Relaxed structures: Pm-3m NbIr3(100) on I4/mmm Pt2Si(112)

3 cells of NbIr3(100) on 2 of Pt2Si(112), with [010] along [11-1]; the film is strained by +4.9% and −4.5% in the plane and +0.3% along its normal. The learned potential PET-MAD placed the film on the substrate, for up to three pairs of terminations. DFT then relaxed up to 6 Å on each side of the interface, with the rest of the substrate held and the rest of the film rigid, and the same atoms of each slab alone.

The interface (27 Ir, 9 Nb, 24 Pt and 12 Si atoms), relaxed in r2SCAN+rVV10:
72
Lattice="4.0764 0 0 0 11.138 0 0 0 35.84" pbc="T T F"
Si 2.414 2.789 6.945
Si 2.414 8.358 6.945
Pt 0.376 1.43 7.058
Pt 0.377 4.143 7.061
Pt 0.376 6.999 7.058
Pt 0.377 9.712 7.061
Si 0.363 0.004 8.949
Si 0.363 5.573 8.949
Pt 2.404 1.387 9.016
Pt 2.404 4.186 9.019
Pt 2.404 6.956 9.016
Pt 2.404 9.755 9.019
Pt 0.334 1.393 11.01
Si 2.37 2.785 11.002
Pt 0.334 4.177 11.009
Pt 0.334 6.962 11.01
Si 2.37 8.354 11.002
Pt 0.334 9.746 11.009
Pt 2.451 1.374 13.002
Pt 2.38 4.171 13.011
Si 0.34 5.569 13.014
Pt 2.38 6.968 13.011
Pt 2.451 9.764 13.002
Si 0.415 0 13.068
Si 2.54 2.698 15.026
Pt 0.364 4.162 14.978
Pt 0.364 6.977 14.978
Si 2.539 8.441 15.027
Pt 0.593 1.368 15.092
Pt 0.592 9.771 15.092
Pt 2.362 4.206 16.914
Pt 2.362 6.933 16.914
Si 0.259 5.569 17.07
Si 1.016 0 17.247
Pt 3.023 1.519 17.218
Pt 3.023 9.619 17.218
Ir 1.174 1.768 19.22
Ir 1.242 5.57 19.208
Ir 1.174 9.372 19.221
Nb 3.347 3.66 19.253
Nb 3.347 7.48 19.253
Nb 3.268 0.001 19.436
Ir 1.285 3.703 21.122
Ir 3.326 5.57 21.125
Ir 1.285 7.437 21.123
Ir 1.238 0.001 21.225
Ir 3.284 1.885 21.223
Ir 3.284 9.255 21.223
Ir 1.273 5.57 23.115
Nb 3.291 0.001 23.199
Ir 1.255 1.871 23.151
Nb 3.298 3.731 23.178
Nb 3.298 7.409 23.178
Ir 1.255 9.269 23.151
Ir 1.257 0.001 25.093
Ir 3.297 1.858 25.069
Ir 1.257 3.713 25.093
Ir 3.297 5.57 25.069
Ir 1.257 7.426 25.093
Ir 3.297 9.283 25.069
Nb 3.297 0.002 27.117
Ir 1.255 1.855 27.058
Nb 3.297 3.715 27.117
Ir 1.255 5.568 27.058
Nb 3.297 7.427 27.117
Ir 1.255 9.281 27.058
Ir 3.298 1.861 28.876
Ir 1.26 3.711 28.91
Ir 3.298 5.573 28.876
Ir 1.26 7.424 28.91
Ir 3.298 9.286 28.876
Ir 1.26 11.137 28.91

The strained slab of Pm-3m NbIr3(100) alone (27 Ir and 9 Nb atoms), relaxed in r2SCAN+rVV10:
36
Lattice="4.0764 0 0 0 11.138 0 0 0 23.04" pbc="T T F"
Nb 3.308 0.004 6.691
Ir 1.27 1.86 6.738
Nb 3.308 3.717 6.691
Ir 1.27 5.573 6.738
Nb 3.308 7.429 6.691
Ir 1.27 9.286 6.738
Ir 1.27 0.004 8.611
Ir 3.308 1.86 8.595
Ir 1.27 3.717 8.611
Ir 3.308 5.573 8.595
Ir 1.27 7.429 8.611
Ir 3.308 9.285 8.595
Nb 3.307 0.004 10.588
Ir 1.27 1.86 10.573
Nb 3.307 3.717 10.588
Ir 1.27 5.573 10.573
Nb 3.307 7.429 10.588
Ir 1.27 9.286 10.573
Ir 1.268 0.004 12.513
Ir 3.308 1.861 12.489
Ir 1.268 3.717 12.513
Ir 3.308 5.574 12.489
Ir 1.268 7.429 12.513
Ir 3.308 9.286 12.489
Nb 3.308 0.005 14.538
Ir 1.266 1.859 14.478
Nb 3.308 3.718 14.538
Ir 1.266 5.571 14.478
Nb 3.308 7.431 14.538
Ir 1.266 9.284 14.478
Ir 1.272 0.002 16.33
Ir 3.31 1.864 16.296
Ir 1.272 3.714 16.33
Ir 3.31 5.576 16.296
Ir 1.272 7.427 16.33
Ir 3.31 9.289 16.296

The interface (27 Ir, 9 Nb, 24 Pt and 12 Si atoms), relaxed in r2SCAN+rVV10:
72
Lattice="4.0764 0 0 0 11.138 0 0 0 35.84" pbc="T T F"
Si 2.414 2.789 6.944
Si 2.414 8.358 6.944
Pt 0.376 1.43 7.057
Pt 0.377 4.143 7.06
Pt 0.376 6.999 7.057
Pt 0.377 9.712 7.06
Si 0.363 0.004 8.948
Si 0.363 5.573 8.948
Pt 2.404 1.387 9.015
Pt 2.404 4.186 9.018
Pt 2.404 6.956 9.015
Pt 2.404 9.755 9.018
Pt 0.334 1.393 11.008
Si 2.37 2.785 11.001
Pt 0.334 4.177 11.008
Pt 0.334 6.962 11.008
Si 2.37 8.354 11.001
Pt 0.334 9.746 11.008
Si 0.361 0.006 13.03
Pt 2.402 1.385 13.016
Pt 2.361 4.172 13.007
Si 0.317 5.562 13.014
Pt 2.353 6.953 12.993
Pt 2.39 9.755 13.002
Pt 0.405 1.385 15.039
Si 2.411 2.761 15.031
Pt 0.328 4.176 14.991
Pt 0.284 6.961 14.982
Si 2.354 8.35 14.996
Pt 0.347 9.746 15.002
Pt 2.341 4.21 16.932
Pt 2.24 6.947 16.941
Pt 2.377 9.726 16.963
Pt 2.521 1.425 17.053
Si 0.174 5.603 17.109
Si 0.46 0.005 17.165
Ir 1.201 5.31 19.22
Ir 3.289 10.896 19.223
Ir 1.189 1.6 19.308
Ir 3.218 3.433 19.271
Ir 3.266 7.217 19.291
Ir 1.224 9.057 19.288
Nb 1.214 3.466 21.064
Ir 3.306 5.322 21.124
Nb 1.244 7.181 21.051
Ir 3.279 9.042 21.143
Nb 1.2 10.891 21.097
Ir 3.26 1.604 21.156
Ir 1.215 1.613 23.116
Ir 3.255 3.474 23.111
Ir 1.226 5.323 23.116
Ir 3.259 7.175 23.108
Ir 1.221 9.033 23.116
Ir 3.259 10.889 23.125
Ir 3.257 1.61 25.05
Nb 1.22 3.467 25.001
Ir 3.257 5.323 25.05
Nb 1.22 7.18 25.001
Ir 3.257 9.035 25.05
Nb 1.22 10.893 25.001
Ir 1.221 1.608 27.002
Ir 3.26 3.466 27.031
Ir 1.221 5.321 27.002
Ir 3.26 7.178 27.031
Ir 1.221 9.033 27.002
Ir 3.26 10.891 27.031
Ir 3.259 1.607 28.902
Nb 1.225 3.465 28.901
Ir 3.259 5.32 28.902
Nb 1.225 7.178 28.901
Ir 3.259 9.032 28.902
Nb 1.225 10.891 28.901

The strained slab of Pm-3m NbIr3(100) alone (27 Ir and 9 Nb atoms), relaxed in r2SCAN+rVV10:
36
Lattice="4.0764 0 0 0 11.138 0 0 0 23.04" pbc="T T F"
Ir 1.244 1.592 6.727
Ir 3.282 3.449 6.711
Ir 1.244 5.305 6.727
Ir 3.282 7.162 6.711
Ir 1.244 9.018 6.727
Ir 3.282 10.874 6.711
Nb 1.243 3.449 8.474
Nb 1.243 7.161 8.474
Nb 1.243 10.874 8.474
Ir 3.281 1.593 8.593
Ir 3.281 5.305 8.593
Ir 3.281 9.018 8.593
Ir 1.243 1.593 10.533
Ir 3.281 3.449 10.531
Ir 1.243 5.305 10.533
Ir 3.281 7.162 10.531
Ir 1.243 9.018 10.533
Ir 3.281 10.874 10.531
Nb 1.243 3.45 12.428
Nb 1.243 7.162 12.428
Nb 1.243 10.875 12.428
Ir 3.281 1.593 12.477
Ir 3.281 5.305 12.477
Ir 3.281 9.018 12.477
Ir 1.244 1.59 14.429
Ir 1.244 5.303 14.429
Ir 1.244 9.016 14.429
Ir 3.283 3.448 14.458
Ir 3.283 7.161 14.458
Ir 3.283 10.873 14.458
Ir 3.283 1.589 16.329
Nb 1.249 3.448 16.328
Ir 3.283 5.302 16.329
Nb 1.249 7.16 16.328
Ir 3.283 9.015 16.329
Nb 1.249 10.873 16.328
